Relaxed structures from a DFT study of a Si dangling bond (backed by two Si and one O) near the interface of HfO2/SiO2 on Si(001)

They can include metastable forms and reference structures, such as a clean host or a free molecule. Learned potentials proposed many of the starting structures, and made any amorphous part.

A reaction's end (H5Hf33O130SSi122, net moment 1 μB), relaxed in r2SCAN:
291
Lattice="10.8885 0 0 0 10.8885 0 1.0762 -0.3654 37.9438" pbc="T T T"
O 2.87 2.723 0.123
O 8.335 8.104 0.18
Si 9.475 9.264 0.246
Si 4.048 3.851 0.269
Si 1.606 1.729 0.4
Si 2.019 7.043 0.355
Si 4.12 9.38 0.393
Si 7.526 1.794 0.547
Si 7.214 6.966 0.48
Si 9.198 3.573 0.582
Si 0.26 8.143 1.521
Si 2.843 0.044 1.589
Si 5.691 2.776 1.633
Si 8.499 0.016 1.694
Si 3.044 5.459 1.699
Si 5.649 8.192 1.723
Si 0.117 2.76 1.835
Si 8.324 5.378 1.776
Si 4.29 1.369 2.953
Si 1.579 4.152 3.048
Si 9.803 6.786 2.974
Si 1.549 9.523 2.977
Si 7.052 9.567 3.026
Si 6.946 4.095 3.14
Si 4.36 6.797 3.107
Si 9.801 1.287 3.173
Si 8.423 8.158 4.344
Si 5.648 0.019 4.363
Si 2.947 2.731 4.351
Si 8.368 2.696 4.423
Si 0.233 5.48 4.418
Si 2.932 8.181 4.366
Si 5.663 5.46 4.512
Si 0.275 10.828 4.471
Si 4.308 9.533 5.744
Si 1.628 1.362 5.763
Si 7 1.352 5.765
Si 4.27 4.071 5.779
Si 9.756 4.078 5.756
Si 1.586 6.835 5.759
Si 7.079 6.826 5.779
Si 9.753 9.489 5.773
Si 2.973 0.012 7.134
Si 8.381 -0.016 7.099
Si 0.236 2.71 7.114
Si 5.655 2.72 7.119
Si 8.412 5.438 7.137
Si 2.928 5.462 7.111
Si 0.223 8.147 7.139
Si 5.691 8.181 7.118
Si 9.737 1.342 8.466
Si 4.332 1.37 8.506
Si 1.584 4.1 8.469
Si 7.022 4.071 8.475
Si 4.32 6.796 8.462
Si 9.757 6.798 8.511
Si 1.59 9.519 8.465
Si 7.052 9.537 8.497
Si 11.08 -0.054 9.817
Si 8.366 2.693 9.837
Si 2.979 2.777 9.822
Si 5.671 5.434 9.835
Si 11.105 5.426 9.85
Si 2.979 8.18 9.815
Si 5.71 0.015 9.857
Si 8.397 8.162 9.876
Si 1.582 1.361 11.042
Si 1.632 6.786 11.142
Si 9.699 4.073 11.183
Si 6.997 6.806 11.205
Si 4.37 9.523 11.186
Si 7.056 1.335 11.276
Si 4.36 4.088 11.257
Si 9.75 9.5 11.273
Si 2.99 0.091 12.384
Si 11.072 2.621 12.399
Si 8.326 5.441 12.56
Si 2.998 5.508 12.564
Si 5.691 8.169 12.624
Si 8.359 -0.067 12.685
Si 5.712 2.718 12.653
Si 11.24 8.047 12.708
Si 1.543 4.021 13.641
H 1.309 7.109 13.589
Si 1.684 9.668 13.767
Si 4.288 1.325 13.92
Si 9.771 1.336 13.916
Si 7.009 4.134 14.048
Si 9.659 6.795 13.956
Si 4.226 6.954 14.044
Si 7.007 9.486 14.143
Si 10.938 5.157 14.994
Si 2.623 2.523 15.063
Si 0.533 0.22 15.168
Si 8.736 2.978 15.202
Si 3.295 8.847 15.246
Si 5.124 10.437 15.24
Si 5.806 5.784 15.316
Si 8.195 7.848 15.479
O 1.544 1.422 15.61
O 9.901 4.058 15.692
O 7.001 6.789 15.804
S 1.669 6.012 16.1
O 3.075 3.273 16.43
O 8.181 2.198 16.528
H 5.433 0.002 16.628
O 11.167 10.298 16.58
O 5.069 5.409 16.72
O 2.54 8.829 16.744
H 1.061 6.824 16.969
O 8.882 8.1 16.961
Si 1.262 9.44 17.561
O 6.438 3.555 17.872
Si 7.825 2.732 18.015
Si 2.571 3.366 17.967
O 10.041 5.924 17.988
O 1.024 3.889 18.138
Si 5.276 4.653 18.123
Si 9.764 7.515 18.199
O 11.212 8.261 18.189
O 9.174 3.503 18.522
O 2.697 1.887 18.595
O 3.791 4.222 18.647
Si 10.477 4.491 18.662
O 1.864 10.291 18.788
O 7.408 1.525 18.981
O 5.925 5.573 19.292
Si 2.046 0.804 19.58
O 9 7.756 19.634
O 0.566 1.377 19.947
O 6.661 10.091 19.994
O 10.693 4.779 20.228
Si 7.521 0.569 20.265
O 9.125 0.303 20.425
Si 6.362 5.209 20.811
O 2.919 0.606 20.918
Si 10.368 1.081 21.078
O 7.807 4.561 21.099
Si 9.184 8.016 21.231
Hf 5.98 8.827 21.324
O 5.26 4.179 21.447
O 6.359 6.688 21.505
O 10.352 8.984 21.582
O 7.075 1.223 21.665
O 3.232 5.783 21.671
Hf 9.697 4.495 21.842
O 9.996 2.452 21.934
O 4.125 8.259 21.891
O 9.309 6.61 22.088
O 7.842 8.593 22.056
O 2.829 3.168 22.191
Si 3.867 4.392 22.205
O 1.527 7.722 22.158
O 11.005 0.308 22.355
Si 2.991 7.211 22.377
O 5.372 10.304 22.587
Hf 3.132 1.062 22.826
Hf 0.669 9.261 23.132
O 11.275 4.845 23.155
Hf 7.563 6.66 23.333
O 2.559 9.977 23.307
Hf 6.56 0.873 23.552
O 4.892 1.992 23.601
O 1.562 1.837 23.75
O 6.45 5.035 23.822
O 3.819 4.632 23.861
Hf 10.409 1.563 23.981
O 8.384 2.004 24.025
O 8.84 4.889 23.956
O 5.862 7.641 24.039
O 3.326 7.234 24.052
Hf 4.418 9.216 24.131
Hf 1.825 3.853 24.183
Hf 10.41 6.056 24.74
O 11.441 7.852 24.666
O 10.613 10.618 24.744
O 8.708 7.473 24.791
O 6.201 10.168 24.901
Hf 7.483 3.632 25.018
Hf 5.023 5.95 24.988
O 3.698 0.366 25.06
O 10.978 3.104 25.27
O 1.361 5.506 25.476
O 6.562 1.691 25.564
Hf 4.528 2.225 25.74
O 2.699 3.032 25.906
O 5.571 4.037 25.933
Hf 2.138 7.34 26.012
O 3.7 8.796 26.035
O 6.682 6.291 26.328
O 3.742 6.047 26.511
O 8.582 9.787 26.529
O 9.769 6.014 26.614
Hf 6.797 -0.228 26.767
O 1.436 0.794 26.85
Hf 8.278 7.605 26.788
Hf 10.501 10.435 26.796
O 7.979 3.776 26.91
O 1.263 9.138 26.872
Hf 3 10.494 26.909
O 9.905 1.47 27.032
Hf 0.921 2.733 27.163
O 4.674 0.9 27.359
O 6.476 8.828 27.56
Hf 6.492 4.931 27.895
O 9.956 7.964 28.023
O 1.929 6.923 28.074
O 7.252 1.146 28.2
O 10.372 3.93 28.206
O 2.224 3.809 28.322
Hf 8.859 2.511 28.38
O 4.89 3.673 28.447
Hf 3.359 5.49 28.493
O 8.004 6.19 28.553
Hf 9.936 5.871 28.753
O 5.207 6.399 28.851
O 2.753 9.738 28.867
O 10.603 10.351 28.878
Hf 11.705 8.528 28.979
Hf 5.583 1.892 29.209
O 0.911 1.883 29.347
O 7.283 3.486 29.406
Hf 5.75 8.339 29.391
O 5.395 10.495 29.662
O 3.713 1.519 29.899
O 11.053 6.95 30.113
Hf 2.344 2.984 30.201
O 9.265 1.897 30.274
O 2.895 5.125 30.381
O 7.366 8.213 30.369
Hf 3.591 10.375 30.521
Hf 10.886 0.506 30.587
O 9.522 4.68 30.741
O 4.386 8.481 30.887
O 0.907 9.375 30.886
O 5.837 2.514 31.237
Hf 7.914 3.258 31.395
O 1.93 0.87 31.604
O 1.041 3.701 31.651
Si 7.696 8.416 31.938
Si 10.563 4.516 31.957
O 3.489 3.391 32.071
O 7.058 4.941 32.072
Hf 11.151 7.879 32.137
O 9.158 7.857 32.201
O 9.866 0.104 32.274
O 2.38 7.222 32.256
O 7.446 9.965 32.305
Si 4.817 2.607 32.511
Hf 2.5 5.195 32.458
O 7.793 1.718 32.627
O 11.221 5.826 32.622
O 3.194 9.847 32.697
O 6.487 7.602 32.757
Si 8.393 0.257 32.917
O 4.245 1.124 32.88
O 4.711 5.954 32.943
Si 2.731 0.484 32.991
Hf 4.041 7.962 32.956
O 9.746 3.6 33.06
Si 6.361 5.949 33.091
O 5.432 3.321 33.843
O 11.187 8.727 33.928
O 1.911 0.784 34.313
O 2.424 5.204 34.418
O 8.249 0.07 34.539
O 7.174 5.843 34.503
Si 9.97 3.444 34.721
O 3.4 7.625 34.813
O 11.496 2.889 35.061
O 9.246 7.472 35.235
O 3.476 2.546 35.322
O 8.776 2.515 35.252
O 9.627 4.919 35.274
Si 1.945 1.964 35.436
Si 5.104 2.801 35.37
Si 2.429 6.458 35.437
Si 10.744 8.142 35.356
O 6.187 1.572 35.517
Si 8.474 6.065 35.465
Si 7.8 1.245 35.552
O 11.81 6.984 35.728
O 5.437 3.81 36.608
O 10.801 9.229 36.594
O 1.858 1.272 36.9
O 2.863 5.885 36.896
O 8.152 0.779 37.049
O 7.857 5.995 36.966
H 5.847 9.585 37.126
H 10.762 3.634 37.199
O 4.117 7.877 37.861

A reaction's end (H5Hf33O130SSi122, net moment 1 μB), relaxed in r2SCAN:
291
Lattice="10.8885 0 0 0 10.8885 0 1.0762 -0.3654 37.9438" pbc="T T T"
O 2.848 2.745 0.126
O 8.31 8.127 0.177
Si 9.457 9.279 0.244
Si 4.03 3.867 0.271
Si 1.587 1.746 0.402
Si 1.998 7.057 0.359
Si 4.095 9.399 0.395
Si 7.195 6.983 0.476
Si 7.508 1.809 0.55
Si 9.177 3.591 0.584
Si 0.235 8.157 1.522
Si 2.819 0.063 1.593
Si 5.669 2.791 1.633
Si 8.48 0.031 1.695
Si 3.024 5.475 1.704
Si 5.625 8.208 1.72
Si 0.095 2.778 1.836
Si 8.301 5.396 1.776
Si 4.263 1.39 2.955
Si 9.775 6.807 2.977
Si 1.52 9.543 2.978
Si 7.025 9.586 3.025
Si 6.918 4.116 3.138
Si 1.553 4.172 3.053
Si 4.336 6.819 3.11
Si 9.775 1.308 3.175
Si 8.393 8.178 4.348
Si 5.619 0.04 4.362
Si 2.92 2.75 4.356
Si 8.337 2.718 4.42
Si 0.203 5.503 4.421
Si 2.902 8.204 4.366
Si 0.246 -0.04 4.474
Si 5.636 5.479 4.514
Si 4.273 9.559 5.743
Si 1.595 1.385 5.769
Si 6.967 1.376 5.763
Si 4.24 4.094 5.782
Si 9.719 4.104 5.754
Si 7.047 6.849 5.785
Si 1.556 6.86 5.761
Si 9.722 9.511 5.776
Si 2.938 0.033 7.143
Si 8.344 0.007 7.095
Si 5.624 2.743 7.122
Si 11.087 2.741 7.109
Si 2.894 5.483 7.111
Si 8.379 5.461 7.146
Si 5.647 8.204 7.114
Si 11.083 8.174 7.145
Si 4.296 1.399 8.509
Si 9.7 1.373 8.453
Si 1.542 4.13 8.47
Si 6.983 4.097 8.486
Si 4.276 6.823 8.466
Si 9.733 6.819 8.516
Si 1.558 9.543 8.484
Si 7.008 9.557 8.486
Si 5.667 0.033 9.85
Si 11.039 -0.004 9.809
Si 8.337 2.719 9.836
Si 2.931 2.806 9.82
Si 5.622 5.465 9.841
Si 2.936 8.187 9.84
Si 11.085 5.457 9.87
Si 8.352 8.182 9.854
Si 1.542 1.398 11.058
Si 9.677 4.096 11.184
Si 1.573 6.83 11.21
Si 6.97 6.826 11.201
Si 4.336 9.537 11.188
Si 9.691 9.542 11.239
Si 7.004 1.369 11.258
Si 4.276 4.143 11.259
Si 2.928 0.081 12.38
Si 11.059 2.682 12.436
Si 5.637 2.748 12.604
Si 8.31 5.458 12.553
Si 2.949 5.559 12.636
Si 5.675 8.188 12.62
Si 11.094 8.185 12.56
Si 8.31 -0.038 12.656
Si 1.519 4.067 13.751
Si 1.623 9.626 13.754
Si 4.257 1.323 13.87
Si 9.749 1.332 13.881
Si 9.693 6.838 13.897
Si 6.956 4.121 13.992
Si 4.238 6.989 14.08
Si 7.002 9.5 14.137
Si 10.807 5.152 15.024
Si 2.619 2.487 15.055
Si 8.629 2.916 15.145
Si 0.487 0.208 15.161
Si 3.284 8.89 15.224
Si 5.116 10.465 15.201
Si 5.836 5.771 15.3
Si 8.228 7.851 15.452
O 1.525 1.398 15.585
O 9.72 4.062 15.621
O 7.047 6.769 15.745
H 2.847 5.218 16.195
O 3.13 3.197 16.428
H 1.204 6.195 16.382
O 8.149 2.123 16.491
H 5.391 0.041 16.591
O 11.08 10.346 16.598
O 5.175 5.337 16.726
O 2.546 9.096 16.708
S 2.507 6.339 16.836
O 8.91 8.042 16.944
Si 1.216 9.498 17.552
O 6.515 3.503 17.912
Si 7.888 2.662 17.996
Si 2.631 3.296 17.972
O 10.121 5.869 17.957
O 1.084 3.848 18.067
Si 5.352 4.589 18.139
O 11.262 8.223 18.095
Si 9.835 7.461 18.156
O 9.253 3.429 18.459
O 2.718 1.818 18.592
O 3.879 4.112 18.649
Si 10.541 4.432 18.629
O 1.749 10.283 18.853
O 7.486 1.457 18.967
O 5.964 5.536 19.301
Si 2.038 0.788 19.614
O 9.091 7.703 19.608
O 0.593 1.439 19.995
O 6.708 10.051 19.997
O 10.741 4.693 20.202
Si 7.57 0.528 20.27
O 9.174 0.274 20.452
Si 6.401 5.173 20.82
O 2.931 0.577 20.934
Si 10.397 1.076 21.108
O 7.852 4.532 21.098
Si 9.242 7.982 21.206
Hf 6.019 8.792 21.327
O 5.3 4.144 21.459
O 6.391 6.653 21.509
O 10.395 8.96 21.577
O 7.108 1.196 21.66
O 3.274 5.756 21.676
Hf 9.748 4.478 21.832
O 4.158 8.235 21.888
O 10.011 2.433 21.976
O 7.891 8.55 22.029
O 9.36 6.58 22.075
O 2.859 3.146 22.198
Si 3.905 4.364 22.213
O 1.562 7.692 22.166
O 11.044 0.291 22.371
Si 3.028 7.185 22.377
O 5.42 10.272 22.587
Hf 3.152 1.042 22.841
Hf 0.703 9.237 23.133
O 11.316 4.831 23.153
Hf 7.608 6.635 23.323
O 2.594 9.95 23.313
Hf 6.589 0.854 23.549
O 4.922 1.97 23.597
O 1.588 1.823 23.766
O 6.487 5.017 23.825
O 3.855 4.606 23.869
Hf 10.436 1.543 24.004
O 8.409 1.974 24.039
O 8.877 4.867 23.953
O 5.903 7.623 24.028
O 3.366 7.21 24.054
Hf 4.454 9.192 24.127
Hf 1.856 3.839 24.191
Hf 10.443 6.035 24.744
O 11.473 7.83 24.668
O 8.741 7.453 24.787
O 10.643 10.592 24.751
O 6.222 10.155 24.905
Hf 7.515 3.613 25.019
Hf 5.059 5.936 24.988
O 3.719 0.36 25.059
O 11.002 3.098 25.277
O 1.393 5.489 25.482
O 6.584 1.677 25.568
Hf 4.555 2.214 25.74
O 2.726 3.019 25.916
O 5.603 4.025 25.936
Hf 2.171 7.326 26.015
O 3.728 8.785 26.031
O 6.708 6.284 26.33
O 3.776 6.034 26.513
O 8.603 9.772 26.528
O 9.796 6 26.616
Hf 6.821 -0.239 26.769
Hf 8.306 7.593 26.785
Hf 10.523 10.416 26.801
O 1.455 0.781 26.852
O 8.007 3.765 26.911
O 1.291 9.125 26.873
Hf 3.023 10.483 26.904
O 9.923 1.454 27.027
Hf 0.946 2.721 27.169
O 4.695 0.891 27.36
O 6.496 8.82 27.563
Hf 6.516 4.921 27.895
O 9.984 7.957 28.017
O 1.959 6.912 28.076
O 7.272 1.135 28.204
O 10.394 3.918 28.21
O 2.244 3.8 28.328
Hf 8.881 2.497 28.379
O 4.911 3.668 28.447
Hf 3.387 5.477 28.495
O 8.03 6.181 28.551
Hf 9.96 5.86 28.753
O 5.232 6.39 28.855
O 2.777 9.73 28.866
O 10.624 10.34 28.882
Hf 0.844 8.518 28.98
Hf 5.601 1.883 29.21
O 0.928 1.873 29.348
O 7.304 3.475 29.404
Hf 5.766 8.333 29.391
O 5.413 10.493 29.668
O 3.73 1.515 29.9
O 11.074 6.944 30.113
Hf 2.358 2.977 30.206
O 9.284 1.89 30.276
O 2.914 5.119 30.384
O 7.382 8.21 30.368
Hf 3.607 10.371 30.523
Hf 10.902 0.498 30.589
O 9.537 4.677 30.738
O 4.401 8.477 30.889
O 0.929 9.369 30.888
O 5.85 2.513 31.239
Hf 7.93 3.254 31.394
O 1.945 0.868 31.606
O 1.053 3.698 31.653
Si 7.71 8.41 31.937
Si 10.575 4.515 31.957
O 3.499 3.386 32.075
O 7.069 4.937 32.068
Hf 11.164 7.876 32.138
O 9.172 7.849 32.199
O 9.88 0.097 32.277
O 2.393 7.22 32.257
O 7.46 9.958 32.309
Si 4.83 2.606 32.513
Hf 2.513 5.193 32.459
O 7.807 1.713 32.623
O 11.234 5.824 32.623
O 3.209 9.845 32.7
O 6.498 7.597 32.753
Si 8.405 0.253 32.918
O 4.26 1.122 32.885
O 4.72 5.95 32.941
Si 2.745 0.483 32.993
Hf 4.053 7.96 32.957
O 9.752 3.603 33.058
Si 6.37 5.944 33.087
O 5.439 3.324 33.844
O 11.191 8.731 33.925
O 1.918 0.785 34.311
O 2.431 5.206 34.42
O 8.254 0.073 34.541
O 7.179 5.84 34.499
Si 9.973 3.447 34.72
O 3.409 7.624 34.814
O 11.498 2.892 35.057
O 8.776 2.52 35.247
O 9.249 7.474 35.231
O 3.477 2.548 35.32
O 9.631 4.922 35.274
Si 1.946 1.966 35.434
Si 5.104 2.806 35.371
Si 2.433 6.462 35.437
Si 10.746 8.148 35.354
O 6.188 1.577 35.518
Si 8.477 6.068 35.463
Si 7.801 1.25 35.551
O 11.814 6.991 35.724
O 5.43 3.817 36.61
O 10.795 9.235 36.592
O 1.849 1.28 36.899
O 2.857 5.893 36.901
O 8.149 0.789 37.05
O 7.853 6.003 36.962
H 5.818 9.605 37.127
H 10.74 3.647 37.2
O 4.088 7.897 37.865

A reaction's end (H5Hf33O130SSi122, net moment 1 μB), relaxed in r2SCAN:
291
Lattice="10.8885 0 0 0 10.8885 0 1.0762 -0.3654 37.9438" pbc="T T T"
O 2.896 2.663 0.115
O 8.363 8.047 0.179
Si 9.491 9.219 0.25
Si 4.061 3.803 0.269
Si 1.621 1.681 0.39
Si 2.031 6.995 0.351
Si 4.14 9.327 0.392
Si 7.538 1.747 0.541
Si 7.231 6.92 0.479
Si 9.213 3.521 0.581
Si 0.277 8.093 1.521
Si 2.858 -0.01 1.582
Si 5.706 2.725 1.631
Si 3.053 5.403 1.693
Si 5.668 8.139 1.724
Si 8.509 10.853 1.688
Si 0.134 2.706 1.831
Si 8.339 5.324 1.772
Si 4.308 1.31 2.947
Si 1.598 4.09 3.046
Si 9.823 6.728 2.97
Si 1.573 9.463 2.977
Si 7.073 9.51 3.025
Si 6.967 4.036 3.138
Si 4.383 6.732 3.095
Si 9.821 1.227 3.165
Si 2.965 2.667 4.348
Si 8.443 8.098 4.342
Si 5.668 -0.042 4.358
Si 8.39 2.633 4.415
Si 0.252 5.418 4.413
Si 2.958 8.109 4.356
Si 5.681 5.397 4.508
Si 0.293 10.766 4.466
Si 9.781 4.011 5.747
Si 4.335 9.456 5.73
Si 1.649 1.294 5.76
Si 7.028 1.284 5.757
Si 4.292 4.003 5.774
Si 1.618 6.76 5.753
Si 7.099 6.761 5.775
Si 9.777 9.422 5.771
Si 0.257 2.644 7.111
Si 5.678 2.648 7.105
Si 2.951 5.382 7.117
Si 8.438 5.369 7.125
Si 0.258 8.077 7.123
Si 5.713 8.113 7.119
Si 2.993 10.809 7.115
Si 8.405 10.805 7.098
Si 4.365 1.266 8.469
Si 9.768 1.273 8.462
Si 1.612 4.01 8.482
Si 7.048 3.999 8.457
Si 4.337 6.73 8.463
Si 9.804 6.719 8.487
Si 1.615 9.439 8.467
Si 7.087 9.457 8.5
Si 5.731 -0.065 9.849
Si 3.003 2.63 9.797
Si 8.386 2.621 9.822
Si 5.703 5.366 9.814
Si 2.991 8.097 9.833
Si 11.111 10.767 9.814
Si 11.137 5.356 9.85
Si 8.466 8.089 9.852
Si 1.626 1.235 11.086
Si 4.39 3.958 11.172
Si 9.724 3.998 11.162
Si 1.617 6.733 11.185
Si 7.068 6.732 11.162
Si 4.379 9.459 11.185
Si 7.076 1.264 11.262
Si 9.8 9.435 11.286
Si 11.091 2.539 12.376
Si 2.999 -0.055 12.49
Si 3.003 5.335 12.45
Si 8.374 5.374 12.548
Si 5.76 8.111 12.549
Si 5.74 2.65 12.63
Si 11.208 8.075 12.642
Si 8.376 10.753 12.675
Si 1.566 3.924 13.624
Si 4.402 6.663 13.74
Si 9.833 1.235 13.897
Si 4.334 1.275 13.925
Si 9.731 6.739 13.918
Si 1.799 9.424 13.935
Si 7.089 4.019 14.026
Si 7.012 9.412 14.13
Si 2.644 2.448 15.047
Si 11.001 5.111 14.959
Si 0.567 0.109 15.191
Si 8.825 2.893 15.203
Si 5.867 5.662 15.25
Si 5.224 10.478 15.302
Si 8.224 7.779 15.445
O 1.607 1.309 15.589
O 9.969 4.009 15.668
O 7.032 6.702 15.727
Si 3.359 8.981 15.694
H 2.571 5.528 15.95
H 3.981 7.665 15.963
S 1.481 6.297 16.12
O 3.015 3.29 16.391
O 8.256 2.158 16.549
H 5.711 0.145 16.598
O 5.055 5.377 16.645
O 11.024 10.372 16.651
O 8.847 8.057 16.945
O 2.508 9.275 17.076
Si 1.073 9.6 17.749
O 6.512 3.616 17.783
Si 2.572 3.36 17.949
Si 7.864 2.751 18.007
O 10.012 5.928 18.005
O 1.056 3.957 18.119
Si 5.305 4.655 18.07
Si 9.723 7.512 18.21
O 11.124 8.312 18.25
O 9.217 3.498 18.53
O 2.649 1.87 18.558
O 3.833 4.18 18.597
Si 10.499 4.515 18.672
O 7.352 1.608 19.006
O 1.445 10.443 19.064
O 5.915 5.586 19.252
O 8.934 7.758 19.64
Si 1.957 0.951 19.681
O 6.7 10.143 20
O 0.593 1.728 20.116
O 10.707 4.797 20.24
Si 7.541 0.633 20.27
O 9.166 0.446 20.361
Si 6.341 5.262 20.786
O 2.92 0.706 20.943
Si 10.344 1.228 21.122
O 7.792 4.628 21.084
Si 9.152 8.062 21.225
Hf 5.967 8.887 21.316
O 5.236 4.241 21.436
O 6.33 6.745 21.473
O 10.308 9.048 21.565
O 7.115 1.242 21.697
O 3.209 5.843 21.663
Hf 9.681 4.572 21.845
O 4.108 8.32 21.894
O 9.913 2.537 22.035
O 9.295 6.669 22.102
O 1.504 7.792 22.136
O 7.813 8.635 22.067
O 2.811 3.231 22.21
Si 3.848 4.456 22.206
O 10.952 0.379 22.363
Si 2.964 7.272 22.366
O 5.354 10.359 22.585
Hf 3.115 1.128 22.86
Hf 11.524 9.322 23.113
O 11.261 4.916 23.159
Hf 7.534 6.709 23.326
O 2.528 10.038 23.305
Hf 6.541 0.913 23.573
O 4.885 2.052 23.619
O 1.528 1.895 23.756
O 6.426 5.084 23.813
O 3.796 4.702 23.86
Hf 10.375 1.613 24.021
O 8.816 4.932 23.957
O 3.294 7.292 24.043
O 5.836 7.685 24.033
O 8.35 2.034 24.076
Hf 4.389 9.263 24.116
Hf 1.804 3.911 24.184
O 11.416 7.9 24.647
O 10.593 -0.239 24.745
Hf 10.384 6.107 24.739
O 8.676 7.51 24.795
O 6.177 10.202 24.902
Hf 7.457 3.679 25.018
Hf 5.004 6 24.988
O 3.677 0.42 25.06
O 10.956 3.169 25.28
O 1.337 5.558 25.481
O 6.529 1.722 25.595
Hf 4.512 2.267 25.77
O 2.679 3.08 25.904
O 5.549 4.084 25.925
Hf 2.114 7.388 25.998
O 3.679 8.842 26.024
O 6.664 6.319 26.329
O 3.72 6.094 26.505
O 8.557 9.818 26.534
O 9.746 6.051 26.617
Hf 6.766 -0.204 26.772
O 1.415 0.83 26.841
Hf 8.254 7.636 26.793
Hf 10.476 10.465 26.792
O 7.959 3.805 26.91
O 1.237 9.17 26.87
Hf 2.977 10.527 26.909
O 9.885 1.504 27.012
Hf 0.904 2.77 27.16
O 4.655 0.91 27.369
O 6.456 8.845 27.56
Hf 6.47 4.952 27.892
O 9.928 7.993 28.034
O 1.911 6.962 28.071
O 7.242 1.161 28.207
O 10.352 3.957 28.207
O 2.208 3.843 28.318
Hf 8.841 2.534 28.373
O 4.877 3.667 28.419
Hf 3.327 5.53 28.482
O 7.979 6.211 28.556
Hf 9.911 5.896 28.754
O 5.184 6.411 28.847
O 2.731 9.767 28.864
O 10.587 10.383 28.874
Hf 11.681 8.554 28.978
Hf 5.574 1.907 29.211
O 0.903 1.91 29.341
O 7.267 3.506 29.405
Hf 5.737 8.349 29.392
O 5.384 10.503 29.661
O 3.704 1.533 29.9
O 11.038 6.967 30.111
Hf 2.341 3.005 30.192
O 9.255 1.92 30.267
O 2.896 5.143 30.375
O 7.351 8.215 30.371
Hf 3.58 10.387 30.518
Hf 10.877 0.53 30.581
O 9.508 4.696 30.746
O 4.37 8.489 30.882
O 0.888 9.392 30.884
O 5.828 2.527 31.236
Hf 7.905 3.271 31.393
O 1.919 0.881 31.601
O 1.035 3.719 31.639
Si 7.684 8.427 31.937
Si 10.554 4.526 31.956
O 3.481 3.404 32.067
O 7.05 4.954 32.071
Hf 11.139 7.891 32.135
O 9.147 7.872 32.203
O 9.857 0.117 32.264
O 2.369 7.235 32.255
O 7.433 9.979 32.289
Hf 2.491 5.208 32.448
Si 4.807 2.617 32.509
O 7.785 1.73 32.624
O 11.211 5.837 32.621
O 3.185 9.854 32.691
O 6.478 7.615 32.764
Si 8.383 0.267 32.905
O 4.234 1.133 32.873
O 4.704 5.965 32.938
Si 2.721 0.492 32.984
Hf 4.03 7.971 32.956
O 9.749 3.598 33.057
Si 6.353 5.96 33.091
O 5.425 3.321 33.844
O 11.181 8.724 33.931
O 1.902 0.781 34.308
O 2.422 5.196 34.407
O 8.247 0.065 34.525
O 7.167 5.846 34.502
Si 9.971 3.435 34.718
O 3.394 7.618 34.813
O 11.497 2.882 35.064
O 8.778 2.505 35.25
O 9.243 7.462 35.237
O 3.475 2.537 35.322
O 9.625 4.909 35.27
Si 1.944 1.954 35.437
Si 5.103 2.788 35.367
Si 2.427 6.444 35.431
Si 10.743 8.128 35.357
Si 7.802 1.234 35.546
O 6.188 1.559 35.508
Si 8.471 6.054 35.462
O 11.807 6.966 35.722
O 5.442 3.786 36.613
O 10.807 9.205 36.602
O 1.864 1.247 36.894
O 2.861 5.856 36.885
O 8.156 0.752 37.037
O 7.858 5.967 36.964
H 5.869 9.53 37.125
H 10.773 3.585 37.198
O 4.14 7.82 37.861
